Relaxed structures: Fm-3m Cs2PbCl6(100) on P4/nmm WO3(001)

1 cell of Cs2PbCl6(100) on 2 of WO3(001), with [01-1] along [110]; the film is strained by +2.2% and +2.2% in the plane and −2.0% along its normal. The learned potential PET-MAD placed the film on the substrate, for up to three pairs of terminations. DFT then relaxed up to 6 Å on each side of the interface, with the rest of the substrate held and the rest of the film rigid, and the same atoms of each slab alone.

The interface (24 Cl, 8 Cs, 72 O, 4 Pb and 24 W atoms), relaxed in r2SCAN+rVV10:
132
Lattice="5.3025 5.3025 0 -5.3025 5.3025 0 0 0 60.48" pbc="T T F"
O 0 2.65 7.276
O 0 7.953 7.276
W 0.006 2.653 8.961
W 0.006 7.955 8.961
O -3.957 4.006 9.226
O -1.36 3.998 9.226
O 1.346 4.006 9.226
O 3.942 3.998 9.226
O -3.952 6.601 9.236
O -1.353 6.601 9.238
O 1.351 6.601 9.236
O 3.949 6.601 9.238
W -2.647 5.304 9.652
W 2.656 5.304 9.652
O -0.003 2.655 11.284
O -0.003 7.958 11.284
O -2.65 5.3 11.37
O 2.653 5.3 11.37
W 0 2.651 13.039
W 0 7.954 13.039
O -1.326 1.326 13.295
O 1.326 1.326 13.295
O -3.977 3.977 13.295
O -1.326 3.977 13.295
O 1.326 3.977 13.295
O 3.977 3.977 13.295
O -1.326 6.628 13.295
O 1.326 6.628 13.295
W -2.651 5.303 13.552
W 2.651 5.303 13.552
O 0 2.651 15.206
O 0 7.954 15.206
O -2.651 5.303 15.305
O 2.651 5.303 15.305
W 0 2.651 16.959
W 0 7.954 16.959
O -1.326 1.326 17.215
O 1.326 1.326 17.215
O -3.977 3.977 17.215
O -1.326 3.977 17.215
O 1.326 3.977 17.215
O 3.977 3.977 17.215
O -1.326 6.628 17.215
O 1.326 6.628 17.215
W -2.651 5.303 17.472
W 2.651 5.303 17.472
O 0 2.651 19.126
O 0 7.954 19.126
O -2.651 5.303 19.225
O 2.651 5.303 19.225
W 0 2.651 20.879
W 0 7.954 20.879
O -1.326 1.326 21.136
O 1.326 1.326 21.136
O -3.977 3.977 21.136
O -1.326 3.977 21.136
O 1.326 3.977 21.136
O 3.977 3.977 21.136
O -1.326 6.628 21.136
O 1.326 6.628 21.136
W -2.651 5.303 21.392
W 2.651 5.303 21.392
O 0 2.651 23.047
O 0 7.954 23.047
O -2.651 5.303 23.145
O 2.651 5.303 23.145
W 0 2.651 24.8
W 0 7.954 24.8
O -1.326 1.326 25.056
O 1.326 1.326 25.056
O -3.977 3.977 25.056
O -1.326 3.977 25.056
O 1.326 3.977 25.056
O 3.977 3.977 25.056
O -1.326 6.628 25.056
O 1.326 6.628 25.056
W -2.654 5.303 25.34
W 2.654 5.301 25.337
O 0.02 2.579 26.991
O -0.013 8.04 26.99
O -2.654 5.308 27.082
O 2.649 5.294 27.082
W 0.004 2.573 28.714
W -0.003 8.036 28.712
O -1.31 1.323 29.118
O -1.287 3.926 29.091
O 1.28 3.942 29.111
O -1.274 6.667 29.107
O 1.291 6.682 29.074
O 1.312 9.283 29.139
O 1.333 1.345 29.16
O -1.328 9.264 29.166
W -2.566 5.295 29.403
W 2.566 5.316 29.393
O -2.486 5.306 31.087
O 2.497 5.325 31.077
Cl -0.006 0.22 32.329
Cs 2.655 2.736 32.755
Pb -0.048 0.195 34.902
Cl -0.026 2.743 34.913
Cl 2.714 5.472 34.893
Cl -0.033 8.249 34.918
Cl -2.804 5.483 34.986
Cl -0.083 0.2 37.438
Cs -2.696 2.844 37.418
Cs 2.594 2.862 37.49
Cl -0.047 5.518 37.459
Cl -0.026 2.968 39.996
Cl -2.605 5.491 39.996
Pb -0.052 5.521 39.995
Cl 2.501 5.548 39.996
Cl -0.077 8.074 39.993
Cl -0.052 0.217 42.546
Cs -2.705 2.872 42.535
Cs 2.596 2.869 42.535
Cl -0.052 5.521 42.528
Pb -0.052 0.218 45.077
Cl -0.077 2.771 45.075
Cl -2.801 5.548 45.079
Cl 2.697 5.491 45.078
Cl -0.026 8.271 45.079
Cl -0.055 0.217 47.612
Cs -2.707 2.865 47.59
Cs 2.6 2.873 47.672
Cl -0.049 5.52 47.686
Cl -0.073 2.974 50.204
Cl -2.597 5.498 50.199
Pb -0.053 5.517 50.214
Cl 2.489 5.535 50.208
Cl -0.036 8.06 50.203
Cs -2.71 2.87 52.42
Cl -0.06 5.516 52.767

The strained slab of Fm-3m Cs2PbCl6(100) alone (24 Cl, 8 Cs and 4 Pb atoms), relaxed in r2SCAN+rVV10:
36
Lattice="5.3025 5.3025 0 -5.3025 5.3025 0 0 0 33.6" pbc="T T F"
Cl -0.068 0.429 6.572
Cs 2.591 3.089 6.94
Pb -0.063 0.435 9.127
Cl -0.046 2.986 9.153
Cl -2.815 5.75 9.152
Cl 2.689 5.724 9.161
Cl -0.08 8.489 9.163
Cl -0.058 0.44 11.668
Cs -2.71 3.091 11.663
Cs 2.591 3.087 11.747
Cl -0.06 5.74 11.721
Cl -0.032 3.19 14.257
Cl -2.611 5.713 14.256
Pb -0.058 5.743 14.256
Cl 2.495 5.77 14.257
Cl -0.083 8.296 14.254
Cl -0.058 0.439 16.806
Cs -2.712 3.094 16.796
Cs 2.59 3.091 16.796
Cl -0.058 5.744 16.789
Pb -0.058 0.44 19.338
Cl -0.083 2.993 19.336
Cl 2.691 5.713 19.339
Cl -2.808 5.77 19.34
Cl -0.032 8.493 19.34
Cl -0.062 0.44 21.873
Cs -2.713 3.087 21.851
Cs 2.594 3.095 21.933
Cl -0.056 5.742 21.947
Cl -0.079 3.196 24.465
Cl -2.604 5.721 24.46
Pb -0.06 5.739 24.475
Cl 2.483 5.758 24.469
Cl -0.042 8.282 24.464
Cs -2.716 3.092 26.68
Cl -0.066 5.738 27.028
